Relaxed crystal structures

Sr16Y8Ta7SbO48 (I4/m), relaxed in r2SCAN:
{"group": "I4/m", "cell": {"a": 11.595, "c": 16.813}, "sites": [["Sr", "16i", 0.0001, 0.2499, 0.1252], ["Sr", "16i", 0.0007, 0.2503, 0.3751], ["Y", "4d", 0, 0.5, 0.25], ["Y", "4e", 0, 0, 0.2505], ["Y", "8h", 0.2498, 0.7499, 0], ["Ta", "2a", 0, 0, 0], ["Ta", "4c", 0, 0.5, 0], ["Ta", "8f", 0.25, 0.25, 0.25], ["Sb", "2b", 0, 0, 0.5], ["O", "4e", 0, 0, 0.1187], ["O", "4e", 0, 0, 0.3817], ["O", "8g", 0, 0.5, 0.1184], ["O", "8h", 0.086, 0.8514, 0], ["O", "8h", 0.087, 0.3519, 0], ["O", "8h", 0.1479, 0.5866, 0], ["O", "8h", 0.3525, 0.4125, 0], ["O", "16i", 0.1014, 0.1638, 0.2504], ["O", "16i", 0.1015, 0.6638, 0.2505], ["O", "16i", 0.2487, 0.7502, 0.1316]]}

Sr16Y7AlTa8O48 (I4/m), relaxed in r2SCAN:
{"group": "I4/m", "cell": {"a": 11.52, "c": 16.707}, "sites": [["Sr", "16i", 0.0014, 0.2413, 0.379], ["Sr", "16i", 0.0024, 0.7476, 0.1259], ["Y", "2a", 0, 0, 0], ["Y", "4c", 0, 0.5, 0], ["Y", "8f", 0.25, 0.25, 0.25], ["Al", "2b", 0, 0, 0.5], ["Ta", "4d", 0, 0.5, 0.25], ["Ta", "4e", 0, 0, 0.2534], ["Ta", "8h", 0.252, 0.2556, 0], ["O", "4e", 0, 0, 0.1335], ["O", "4e", 0, 0, 0.3773], ["O", "8g", 0, 0.5, 0.1314], ["O", "8h", 0.1036, 0.1661, 0], ["O", "8h", 0.109, 0.6587, 0], ["O", "8h", 0.1628, 0.4007, 0], ["O", "8h", 0.3603, 0.6022, 0], ["O", "16i", 0.0846, 0.3493, 0.2508], ["O", "16i", 0.0859, 0.8516, 0.252], ["O", "16i", 0.2465, 0.2479, 0.3818]]}

Sr16LaY7Ta8O48 (I4/m), relaxed in r2SCAN:
{"group": "I4/m", "cell": {"a": 11.627, "c": 16.884}, "sites": [["Sr", "16i", 0.0016, 0.2492, 0.3758], ["Sr", "16i", 0.0016, 0.7464, 0.127], ["La", "2a", 0, 0, 0], ["Y", "2b", 0, 0, 0.5], ["Y", "4c", 0, 0.5, 0], ["Y", "8f", 0.25, 0.25, 0.25], ["Ta", "4d", 0, 0.5, 0.25], ["Ta", "4e", 0, 0, 0.2525], ["Ta", "8h", 0.2499, 0.2521, 0], ["O", "4e", 0, 0, 0.1362], ["O", "4e", 0, 0, 0.3698], ["O", "8g", 0, 0.5, 0.1317], ["O", "8h", 0.099, 0.1757, 0], ["O", "8h", 0.103, 0.6641, 0], ["O", "8h", 0.1664, 0.4026, 0], ["O", "8h", 0.3379, 0.6022, 0], ["O", "16i", 0.0863, 0.8514, 0.2521], ["O", "16i", 0.087, 0.3525, 0.2506], ["O", "16i", 0.2489, 0.7497, 0.1184]]}

Sr16Y8Ta7VO48 (I4/m), relaxed in r2SCAN:
{"group": "I4/m", "cell": {"a": 11.561, "c": 16.774}, "sites": [["Sr", "16i", 0.0001, 0.2448, 0.3776], ["Sr", "16i", 0.0001, 0.2508, 0.126], ["Y", "4d", 0, 0.5, 0.25], ["Y", "4e", 0, 0, 0.2514], ["Y", "8h", 0.2488, 0.7497, 0], ["Ta", "2a", 0, 0, 0], ["Ta", "4c", 0, 0.5, 0], ["Ta", "8f", 0.25, 0.25, 0.25], ["V", "2b", 0, 0, 0.5], ["O", "4e", 0, 0, 0.1191], ["O", "4e", 0, 0, 0.3859], ["O", "8g", 0, 0.5, 0.1183], ["O", "8h", 0.0847, 0.8502, 0], ["O", "8h", 0.0874, 0.3514, 0], ["O", "8h", 0.1495, 0.585, 0], ["O", "8h", 0.3635, 0.4095, 0], ["O", "16i", 0.1009, 0.1638, 0.2516], ["O", "16i", 0.1008, 0.6648, 0.2529], ["O", "16i", 0.2459, 0.7493, 0.1314]]}

Sr16Y8Ta7NbO48 (I4/m), relaxed in r2SCAN:
{"group": "I4/m", "cell": {"a": 11.593, "c": 16.823}, "sites": [["Sr", "16i", 0.0001, 0.2502, 0.1251], ["Sr", "16i", 0.0001, 0.7504, 0.3751], ["Y", "4d", 0, 0.5, 0.25], ["Y", "4e", 0, 0, 0.2498], ["Y", "8h", 0.2498, 0.2499, 0], ["Ta", "2a", 0, 0, 0], ["Ta", "4c", 0, 0.5, 0], ["Ta", "8f", 0.25, 0.25, 0.25], ["Nb", "2b", 0, 0, 0.5], ["O", "4e", 0, 0, 0.1183], ["O", "4e", 0, 0, 0.3815], ["O", "8g", 0, 0.5, 0.1184], ["O", "8h", 0.0859, 0.1487, 0], ["O", "8h", 0.0861, 0.6486, 0], ["O", "8h", 0.1486, 0.414, 0], ["O", "8h", 0.3514, 0.5863, 0], ["O", "16i", 0.1014, 0.3361, 0.2503], ["O", "16i", 0.1014, 0.8361, 0.2499], ["O", "16i", 0.2496, 0.7497, 0.3684]]}

Sr16Y7InTa8O48 (I4/m), relaxed in r2SCAN:
{"group": "I4/m", "cell": {"a": 11.573, "c": 16.786}, "sites": [["Sr", "16i", 0.0004, 0.2465, 0.3767], ["Sr", "16i", 0.0008, 0.7488, 0.1258], ["Y", "2a", 0, 0, 0], ["Y", "4c", 0, 0.5, 0], ["Y", "8f", 0.25, 0.25, 0.25], ["In", "2b", 0, 0, 0.5], ["Ta", "4d", 0, 0.5, 0.25], ["Ta", "4e", 0, 0, 0.251], ["Ta", "8h", 0.2495, 0.2513, 0], ["O", "4e", 0, 0, 0.1324], ["O", "4e", 0, 0, 0.3708], ["O", "8g", 0, 0.5, 0.1315], ["O", "8h", 0.1011, 0.165, 0], ["O", "8h", 0.1041, 0.6624, 0], ["O", "8h", 0.1635, 0.3995, 0], ["O", "8h", 0.3428, 0.6027, 0], ["O", "16i", 0.0856, 0.3507, 0.2509], ["O", "16i", 0.0861, 0.8515, 0.2508], ["O", "16i", 0.2496, 0.2502, 0.1183]]}

Sr16Y7ScTa8O48 (I4/m), relaxed in r2SCAN:
{"group": "I4/m", "cell": {"a": 11.561, "c": 16.764}, "sites": [["Sr", "16i", 0.001, 0.2456, 0.3772], ["Sr", "16i", 0.0013, 0.7487, 0.1257], ["Y", "2a", 0, 0, 0], ["Y", "4c", 0, 0.5, 0], ["Y", "8f", 0.25, 0.25, 0.25], ["Sc", "2b", 0, 0, 0.5], ["Ta", "4d", 0, 0.5, 0.25], ["Ta", "4e", 0, 0, 0.2518], ["Ta", "8h", 0.2501, 0.2522, 0], ["O", "4e", 0, 0, 0.1327], ["O", "4e", 0, 0, 0.3728], ["O", "8g", 0, 0.5, 0.1315], ["O", "8h", 0.1013, 0.1653, 0], ["O", "8h", 0.1052, 0.6616, 0], ["O", "8h", 0.1635, 0.3998, 0], ["O", "8h", 0.3473, 0.6031, 0], ["O", "16i", 0.0854, 0.3504, 0.2507], ["O", "16i", 0.0861, 0.8516, 0.2515], ["O", "16i", 0.2493, 0.2499, 0.3817]]}

Sr15CaY8Ta8O48 (I-4), relaxed in r2SCAN:
{"group": "I-4", "cell": {"a": 11.664, "c": 16.569}, "sites": [["Sr", "2a", 0, 0, 0], ["Sr", "2b", 0, 0, 0.5], ["Sr", "2c", 0, 0.5, 0.25], ["Sr", "4e", 0, 0, 0.2467], ["Sr", "4f", 0, 0.5, 0.0052], ["Sr", "8g", 0.246, 0.2478, 0.7579], ["Sr", "8g", 0.2463, 0.7481, 0.4905], ["Ca", "2d", 0, 0.5, 0.75], ["Y", "8g", 0.0002, 0.2493, 0.3751], ["Y", "8g", 0.0011, 0.2519, 0.8746], ["Ta", "8g", 0.0003, 0.2498, 0.1248], ["Ta", "8g", 0.0002, 0.2511, 0.6262], ["O", "8g", 0.0059, 0.2147, 0.7431], ["O", "8g", 0.0064, 0.7803, 0.2428], ["O", "8g", 0.0066, 0.7164, 0.508], ["O", "8g", 0.0088, 0.2815, 0.0068], ["O", "8g", 0.0925, 0.609, 0.6517], ["O", "8g", 0.094, 0.6086, 0.1394], ["O", "8g", 0.0953, 0.1091, 0.1098], ["O", "8g", 0.0963, 0.1125, 0.6051], ["O", "8g", 0.1429, 0.342, 0.1401], ["O", "8g", 0.1429, 0.841, 0.1096], ["O", "8g", 0.1443, 0.3418, 0.6357], ["O", "8g", 0.1437, 0.8406, 0.6141]]}
